Relaxed structures from a DFT study of these cases:
- a (111) superlattice of perovskite SrTiO3 and CaHfO3; 2 and 2 cation planes in turn, stress-free
- perovskite CaHfO3; stress-free

They can include metastable forms, forms that only their symmetry keeps from distorting, and reference structures, such as a clean host or a free molecule. Many lattices were held, and may come from another functional. Learned potentials proposed many of the starting structures, and made any amorphous part.

A crystal, started in the perovskite structure (4 Ca, 4 Hf, 24 O, 4 Sr and 4 Ti atoms), loosely relaxed in PBEsol with the lattice free:
40
Lattice="3.9164 -3.9178 0.0019 3.995 3.9926 7.8899 -3.9447 -3.9498 7.8433" pbc="T T T"
O 1.676 -1.734 0.079
O 2.135 -3.852 1.73
Ti 1.936 -1.943 2.011
O 0.009 -2.148 2.189
O 1.789 0.035 2.232
Sr 3.798 -3.992 3.911
Ca 3.632 -0.161 3.91
O 1.776 -5.543 4.018
Sr -0.078 -3.91 4.002
O 2.134 -2.121 3.961
O 1.672 -0.04 5.585
O -0.072 -2.139 5.74
Ti 1.919 -5.872 5.897
Hf 5.855 -1.952 5.93
Ti 1.909 -1.937 5.971
O 0.035 -5.602 6.208
O 2.144 -3.853 6.171
O 3.82 -1.67 6.256
O 6.174 0.031 6.361
Ca 3.882 -3.884 7.734
O 1.503 -1.697 7.848
Sr 0.056 -3.85 7.927
O -1.794 -2.166 7.916
Ca 4.182 0.215 7.898
O 2.229 1.454 7.897
Sr 0.102 -7.659 7.957
O 3.915 -1.486 9.412
O 2.3 -3.955 9.522
O -0.024 -5.688 9.686
Ti 1.955 -5.854 9.851
Hf 1.966 -1.932 9.859
Hf 5.859 -1.934 9.853
O -0.065 -2.265 10.253
O 1.581 0.037 10.336
O 1.657 -5.447 11.764
O 2.535 -2.214 11.813
Ca -0.15 -0.237 11.82
O 0.011 -2.248 13.353
O 1.71 0.125 13.524
Hf 2.01 -1.921 13.763

A crystal, started in the perovskite structure (CaHfSrTiO6), relaxed in PBEsol with the lattice free:
{"group": "R3", "cell": {"a": 5.565, "c": 27.736}, "sites": [["Ca", "3a", 0, 0, 0.2333], ["Ca", "3a", 0, 0, 0.4841], ["Hf", "3a", 0, 0, 0.6228], ["Hf", "3a", 0, 0, 0.873], ["O", "9b", 0.0008, 0.449, 0.0049], ["O", "9b", 0.075, 0.7324, 0.5856], ["O", "9b", 0.0926, 0.3464, 0.8329], ["O", "9b", 0.1199, 0.7863, 0.085], ["Sr", "3a", 0, 0, 0.0004], ["Sr", "3a", 0, 0, 0.7476], ["Ti", "3a", 0, 0, 0.1211], ["Ti", "3a", 0, 0, 0.3713]]}

A crystal, started in the perovskite structure (CaHfSrTiO6), relaxed in r2SCAN+rVV10 with the lattice free:
{"group": "R3", "cell": {"a": 5.576, "c": 27.687}, "sites": [["Ca", "3a", 0, 0, 0.5148], ["Ca", "3a", 0, 0, 0.7653], ["Hf", "3a", 0, 0, 0.127], ["Hf", "3a", 0, 0, 0.3771], ["O", "9b", 0.0001, 0.5457, 0.2485], ["O", "9b", 0.0079, 0.5975, 0.7483], ["O", "9b", 0.0128, 0.4276, 0.5006], ["O", "9b", 0.1179, 0.3353, 0.329], ["Sr", "3a", 0, 0, 0.252], ["Sr", "3a", 0, 0, 0.9993], ["Ti", "3a", 0, 0, 0.6285], ["Ti", "3a", 0, 0, 0.8786]]}

A crystal, started in the perovskite structure (CaHfSrTiO6), relaxed in LDA with the lattice free:
{"group": "R3", "cell": {"a": 5.517, "c": 27.464}, "sites": [["Ca", "3a", 0, 0, 0.5173], ["Ca", "3a", 0, 0, 0.7679], ["Hf", "3a", 0, 0, 0.1282], ["Hf", "3a", 0, 0, 0.3784], ["O", "9b", 0.0001, 0.4474, 0.9961], ["O", "9b", 0.001, 0.5482, 0.2495], ["O", "9b", 0.0104, 0.6042, 0.7488], ["O", "9b", 0.014, 0.4245, 0.5017], ["Sr", "3a", 0, 0, 0.0008], ["Sr", "3a", 0, 0, 0.2537], ["Ti", "3a", 0, 0, 0.6296], ["Ti", "3a", 0, 0, 0.88]]}
